Relaxed structures from a DFT study of gaseous RhCp(C2Me2)(CO); name: (2-butyne)(carbonyl)(cyclopentadienyl)rhodium

They can include metastable forms and fragments. An ion may have rearranged or come apart. Learned potentials proposed many of the starting structures.

The neutral form of RhCp(C2Me2)(CO) (10 C, 11 H, 1 O and 1 Rh atoms, singlet), relaxed in ωB97X-D3(BJ):
23
pbc="F F F"
Rh 0.309 0.592 0.182
C 1.467 1.025 2.006
C 0.188 0.558 2.462
C 0.043 -0.77 1.992
C 1.255 -1.152 1.319
C 2.154 -0.061 1.361
H 1.892 2.008 2.211
H -0.541 1.13 3.032
H -0.829 -1.408 2.13
H 1.444 -2.124 0.864
H 3.165 -0.035 0.959
C 0.514 -1.09 -2.612
C -0.287 -0.452 -1.546
C -1.333 -0.091 -0.944
C -2.786 0.047 -0.709
H 1.215 -1.825 -2.186
H 1.114 -0.336 -3.145
H -0.136 -1.602 -3.34
H -3.08 1.108 -0.726
H -3.062 -0.354 0.278
H -3.361 -0.489 -1.481
C 0.33 2.173 -0.751
O 0.327 3.149 -1.355

The cation of RhCp(C2Me2)(CO) (10 C, 11 H, 1 O and 1 Rh atoms, charge +1, doublet), relaxed in ωB97X-D3(BJ):
23
pbc="F F F"
Rh 0.104 0.531 0.317
C 1.703 1.112 1.698
C 0.623 0.516 2.46
C 0.5 -0.836 2.068
C 1.455 -1.064 1.017
C 2.252 0.114 0.853
H 2.064 2.136 1.799
H 0.026 1.023 3.218
H -0.228 -1.555 2.443
H 1.618 -2.015 0.511
H 3.081 0.243 0.158
C 0.535 -1.68 -2.071
C -0.367 -0.692 -1.443
C -1.399 -0.036 -1.215
C -2.749 0.538 -1.388
H 0.501 -2.635 -1.527
H 1.572 -1.324 -2.112
H 0.185 -1.861 -3.099
H -2.692 1.571 -1.765
H -3.314 0.535 -0.446
H -3.293 -0.067 -2.129
C -0.827 2.222 0.298
O -1.348 3.223 0.353

The anion of RhCp(C2Me2)(CO) (10 C, 11 H, 1 O and 1 Rh atoms, charge -1, doublet), relaxed in ωB97X-D3(BJ):
23
pbc="F F F"
Rh 0.269 1.043 -0.276
C 1.031 1.016 1.94
C 0.247 -0.003 2.564
C 0.794 -1.255 2.229
C 1.906 -1.038 1.383
C 2.073 0.359 1.202
H 1.007 2.076 2.203
H -0.638 0.172 3.183
H 0.377 -2.23 2.502
H 2.521 -1.814 0.917
H 2.929 0.846 0.728
C -2.253 0.893 -2.392
C -1.176 0.41 -1.483
C -0.579 -0.646 -1.009
C -0.555 -2.131 -1.024
H -1.843 1.574 -3.157
H -3.008 1.467 -1.829
H -2.767 0.06 -2.907
H -0.624 -2.515 0.007
H 0.408 -2.493 -1.421
H -1.371 -2.572 -1.627
C 0.557 2.856 -0.651
O 0.695 3.926 -1.082

The neutral form of Rh(C2Me2)(CO) (5 C, 6 H, 1 O and 1 Rh atoms, doublet), relaxed in ωB97X-D3(BJ):
13
pbc="F F F"
Rh -0.969 -0.426 1.477
C 1.914 1.169 0.871
C 0.629 0.471 0.606
C -0.188 0.023 -0.285
C -0.593 -0.202 -1.694
H 1.714 2.193 1.227
H 2.488 0.662 1.661
H 2.54 1.235 -0.033
H -0.882 -1.251 -1.858
H -1.463 0.424 -1.945
H 0.229 0.052 -2.382
C -2.35 -1.756 1.329
O -3.068 -2.595 1.028

The cation of Rh(C2Me2)(CO) (5 C, 6 H, 1 O and 1 Rh atoms, charge +1, singlet), relaxed in ωB97X-D3(BJ):
13
pbc="F F F"
Rh -1.549 0.582 0.938
C 1.621 0.816 1.104
C 0.377 0.57 0.349
C -0.352 0.226 -0.641
C -0.662 -0.262 -1.999
H 1.53 1.679 1.777
H 1.883 -0.073 1.697
H 2.435 1.006 0.386
H -0.823 -1.351 -1.979
H -1.556 0.221 -2.417
H 0.199 -0.051 -2.653
C -1.576 -1.142 1.552
O -1.526 -2.221 1.886

The anion of Rh(C2Me2)(CO) (5 C, 6 H, 1 O and 1 Rh atoms, charge -1, singlet), relaxed in ωB97X-D3(BJ):
13
pbc="F F F"
Rh -0.958 -0.716 1.524
C 1.862 1.215 0.79
C 0.62 0.382 0.746
C -0.184 -0.115 -0.154
C -0.458 -0.231 -1.614
H 1.698 2.148 1.359
H 2.683 0.682 1.302
H 2.227 1.5 -0.218
H -0.469 -1.288 -1.929
H -1.449 0.187 -1.861
H 0.303 0.303 -2.216
C -2.465 -1.721 1.284
O -3.412 -2.347 0.986
